Relaxed structures from a DFT study of WCl5 adsorbed on hydroxylated hexagonal La2O3(0001), with 10.0 OH per nm²

They can include metastable forms and reference structures, such as a clean host or a free molecule. Learned potentials proposed many of the starting structures, and made any amorphous part.

A slab (Cl5H12La36O60W, net moment 1 μB), relaxed in r2SCAN+rVV10 with the first 45 atoms held:
114
Lattice="11.7859 0 0 -5.893 10.2069 0 0 0 33" pbc="T T F"
O 1.963 1.134 5
O 5.891 1.134 5
O 9.82 1.134 5
O -0.001 4.536 5
O 3.927 4.536 5
O 7.856 4.536 5
O -1.966 7.938 5
O 1.963 7.938 5
O 5.891 7.938 5
La -0.001 2.267 5.603
La 3.928 2.267 5.603
La 7.856 2.267 5.603
La -1.965 5.67 5.603
La 1.963 5.67 5.603
La 5.892 5.67 5.603
La -3.93 9.072 5.603
La -0.001 9.072 5.603
La 3.928 9.072 5.603
O 3.926 0 7.106
O 7.855 0 7.106
O 11.784 0 7.106
O 1.962 3.402 7.106
O 5.891 3.402 7.106
O 9.82 3.402 7.106
O -0.002 6.805 7.106
O 3.926 6.805 7.106
O 7.855 6.805 7.106
La 1.96 1.131 8.585
La 5.888 1.131 8.585
La 9.817 1.131 8.585
La -0.005 4.533 8.585
La 3.924 4.533 8.585
La 7.853 4.533 8.585
La -1.969 7.936 8.585
La 1.96 7.936 8.585
La 5.888 7.936 8.585
O -0.004 2.265 9.241
O 3.924 2.265 9.241
O 7.853 2.265 9.241
O -1.968 5.668 9.241
O 1.96 5.668 9.241
O 5.889 5.668 9.241
O -3.933 9.07 9.241
O -0.004 9.07 9.241
O 3.924 9.07 9.241
O 5.872 1.049 11.006
O 1.903 1.174 11.001
O 9.88 1.152 11.007
O 5.889 7.943 10.983
O 3.968 4.574 11.121
O 7.815 4.579 11.11
O -1.929 7.878 11.12
O 1.924 7.917 11.119
O -0.007 4.566 11.189
La 3.92 2.205 11.64
La -0.016 2.235 11.75
La 7.87 2.208 11.676
La 2.016 5.668 11.748
La 5.893 5.777 11.726
La -3.967 9.096 11.742
La -0.018 9.071 11.666
La -2.027 5.623 11.788
La 3.967 9.1 11.757
O 5.886 2.833 13.13
O 2.337 3.326 13.117
O 5.921 10.078 13.22
O 3.583 0.195 13.319
O 9.336 3.186 13.253
O -4.002 7.234 13.337
O 4.029 7.153 13.28
O 8.195 0.177 13.393
H 1.482 3.289 13.633
H 5.878 3.667 13.656
O -0.046 8.707 13.998
O 5.911 5.221 14.242
O -1.648 5.792 14.236
O 1.64 5.835 14.195
O 0.24 2.613 14.405
La 9.862 1.414 14.729
La 5.838 0.829 14.752
La 2.03 1.115 14.826
La 8.104 4.612 14.837
La 3.713 4.816 14.785
La 5.882 7.735 14.785
La 2.036 8.101 14.933
La -2.07 7.981 14.979
O 4.019 2.486 15.418
La -0.015 4.779 15.524
O 7.483 2.384 15.593
O 4.24 9.425 15.698
O -4.319 9.227 15.822
O 3.953 6.704 16.205
O -1.937 3.451 16.291
O 7.959 6.517 16.284
O -0.006 7.126 16.337
O -1.68 10.036 16.289
H 4.096 2.473 16.39
O 1.399 9.921 16.411
H 7.626 2.114 16.508
H 4.045 9.306 16.635
O 2.205 4.275 16.774
H -4.139 9.256 16.767
H 0.808 9.613 17.107
H 4.086 0.143 17.19
H 7.883 6.537 17.242
H 3.854 6.583 17.161
H -1.883 3.392 17.252
H 0.024 7.142 17.301
Cl 1.346 1.649 17.727
Cl 4.445 3.083 18.45
W 2.203 3.892 18.507
Cl -0.091 4.695 18.622
Cl 2.951 5.968 19.251
Cl 1.909 3.001 20.627

A slab (Cl5H12La36O60W, net moment 1 μB), relaxed in r2SCAN+rVV10 with the first 45 atoms held:
114
Lattice="11.7859 0 0 -5.893 10.2069 0 0 0 33" pbc="T T F"
O 1.963 1.134 5
O 5.891 1.134 5
O 9.82 1.134 5
O -0.001 4.536 5
O 3.927 4.536 5
O 7.856 4.536 5
O -1.966 7.938 5
O 1.963 7.938 5
O 5.891 7.938 5
La -0.001 2.267 5.603
La 3.928 2.267 5.603
La 7.856 2.267 5.603
La -1.965 5.67 5.603
La 1.963 5.67 5.603
La 5.892 5.67 5.603
La -3.93 9.072 5.603
La -0.001 9.072 5.603
La 3.928 9.072 5.603
O 3.926 0 7.106
O 7.855 0 7.106
O 11.784 0 7.106
O 1.962 3.402 7.106
O 5.891 3.402 7.106
O 9.82 3.402 7.106
O -0.002 6.805 7.106
O 3.926 6.805 7.106
O 7.855 6.805 7.106
La 1.96 1.131 8.585
La 5.888 1.131 8.585
La 9.817 1.131 8.585
La -0.005 4.533 8.585
La 3.924 4.533 8.585
La 7.853 4.533 8.585
La -1.969 7.936 8.585
La 1.96 7.936 8.585
La 5.888 7.936 8.585
O -0.004 2.265 9.241
O 3.924 2.265 9.241
O 7.853 2.265 9.241
O -1.968 5.668 9.241
O 1.96 5.668 9.241
O 5.889 5.668 9.241
O -3.933 9.07 9.241
O -0.004 9.07 9.241
O 3.924 9.07 9.241
O 1.938 1.146 10.949
O 5.886 1.073 11.011
O 9.861 1.139 10.973
O 5.879 7.964 10.983
O -1.925 7.907 11.071
O 1.927 7.926 11.131
O 7.82 4.543 11.212
O -0.012 4.581 11.168
O 3.938 4.554 11.198
La 0.008 2.212 11.748
La 3.873 2.198 11.685
La 7.905 2.181 11.698
La -2.018 5.682 11.696
La 1.993 5.66 11.734
La 5.879 5.799 11.749
La -3.955 9.094 11.733
La -0.026 9.098 11.677
La 3.966 9.118 11.758
O 5.891 2.783 13.142
O 0.209 0.085 13.152
O 3.69 0.143 13.26
O 1.99 3.043 13.328
O -4.073 7.114 13.276
O 4.054 7.258 13.297
O 8.119 0.214 13.375
O 9.648 3.004 13.392
H 5.856 3.622 13.661
O 0.004 8.599 14.017
O -1.628 5.794 14.052
O 1.712 5.769 14.114
O 5.815 5.166 14.214
La 8.09 4.644 14.641
La 5.831 0.748 14.716
La 1.956 1.081 14.707
La 3.671 4.595 14.823
La 5.91 7.603 14.851
La 2.085 7.951 14.904
La 9.489 1.315 15.044
La -0.037 4.537 15.092
La -1.97 7.884 15.072
O 4.022 2.278 15.436
O 7.295 2.518 15.606
O -0.033 2.065 15.7
O 4.368 9.322 15.669
O -4.133 9.123 15.758
O 3.888 6.607 16.142
O 7.872 6.419 16.209
O -0.01 6.73 16.249
O -2.152 3.802 16.282
O 1.734 9.992 16.27
H 4.055 2.274 16.405
O -1.293 9.789 16.416
H 7.331 2.568 16.569
O 1.967 4.076 16.648
H 4.088 9.154 16.577
H 0.084 2.069 16.662
H -4.114 9.194 16.719
H 4.104 0.003 17.128
H 3.827 6.445 17.093
H 1.234 9.945 17.092
H -1.991 3.847 17.231
H 7.883 6.227 17.152
H 0.133 6.748 17.203
Cl 2.228 1.417 17.942
Cl 4.614 4.02 17.952
W 2.205 3.88 18.398
Cl -0.119 3.723 18.808
Cl 2.155 6.168 18.903
Cl 2.74 3.274 20.569

A slab (Cl5H12La36O60W, net moment 1 μB), relaxed in r2SCAN+rVV10 with the first 45 atoms held:
114
Lattice="11.7859 0 0 -5.893 10.2069 0 0 0 33" pbc="T T F"
O 1.963 1.134 5
O 5.891 1.134 5
O 9.82 1.134 5
O -0.001 4.536 5
O 3.927 4.536 5
O 7.856 4.536 5
O -1.966 7.938 5
O 1.963 7.938 5
O 5.891 7.938 5
La -0.001 2.267 5.603
La 3.928 2.267 5.603
La 7.856 2.267 5.603
La -1.965 5.67 5.603
La 1.963 5.67 5.603
La 5.892 5.67 5.603
La -3.93 9.072 5.603
La -0.001 9.072 5.603
La 3.928 9.072 5.603
O 3.926 0 7.106
O 7.855 0 7.106
O 11.784 0 7.106
O 1.962 3.402 7.106
O 5.891 3.402 7.106
O 9.82 3.402 7.106
O -0.002 6.805 7.106
O 3.926 6.805 7.106
O 7.855 6.805 7.106
La 1.96 1.131 8.585
La 5.888 1.131 8.585
La 9.817 1.131 8.585
La -0.005 4.533 8.585
La 3.924 4.533 8.585
La 7.853 4.533 8.585
La -1.969 7.936 8.585
La 1.96 7.936 8.585
La 5.888 7.936 8.585
O -0.004 2.265 9.241
O 3.924 2.265 9.241
O 7.853 2.265 9.241
O -1.968 5.668 9.241
O 1.96 5.668 9.241
O 5.889 5.668 9.241
O -3.933 9.07 9.241
O -0.004 9.07 9.241
O 3.924 9.07 9.241
O 5.904 1.029 11.039
O 9.882 1.143 11.029
O 5.906 7.96 10.972
O 1.868 1.162 11.067
O 4.004 4.565 11.058
O 7.807 4.557 11.106
O -1.964 7.917 11.125
O 1.904 7.885 11.129
O -0.009 4.579 11.223
La 3.913 2.223 11.682
La 7.884 2.213 11.664
La -2.058 5.648 11.749
La 2.075 5.627 11.75
La 5.886 5.79 11.743
La -0.013 9.052 11.661
La -0.034 2.289 11.771
La -3.982 9.097 11.754
La 3.954 9.063 11.779
O 5.933 2.812 13.181
O 4.057 7.09 13.24
O 9.33 3.125 13.29
O 2.606 3.291 13.326
O -4.076 7.24 13.281
O 3.672 0.294 13.41
O 5.624 9.815 13.43
O 8.192 0.083 13.504
H 5.902 3.683 13.664
O -0.032 8.691 14.03
O -1.717 5.793 14.105
O 1.649 5.892 14.1
O 0.1 2.398 14.226
O 5.932 5.178 14.258
La 5.876 0.82 14.657
La 9.905 1.311 14.741
La 8.111 4.525 14.844
La 3.719 4.702 14.832
La 5.931 7.741 14.777
La 2.088 1.431 14.857
La 2.007 7.977 14.911
La -2.07 7.947 14.964
La 0.004 4.626 15.166
O -4.089 9.324 15.625
O 7.585 2.224 15.659
O 4.33 2.406 15.713
O 3.872 6.74 16.117
O 8.01 6.512 16.181
O -1.878 3.572 16.287
O 1.965 3.694 16.337
O 0.007 6.881 16.26
O 4.065 9.554 16.468
O -1.319 9.756 16.541
H 7.778 2.131 16.603
H -4.252 9.245 16.576
H 4.308 2.392 16.675
O 1.117 9.631 16.671
H 0.102 9.587 16.878
H 7.869 6.613 17.126
H 3.882 6.869 17.073
H 9.846 3.245 17.191
H 0.05 7.113 17.193
H 1.928 3.528 17.284
H -1.858 10.074 17.269
Cl 0.191 1.267 17.392
H 1.573 10.093 17.393
Cl 6.147 8.046 18.096
W 4.474 9.744 18.185
Cl 8.727 1.288 18.516
Cl 2.963 8.165 19
Cl 11.185 0.095 20.303
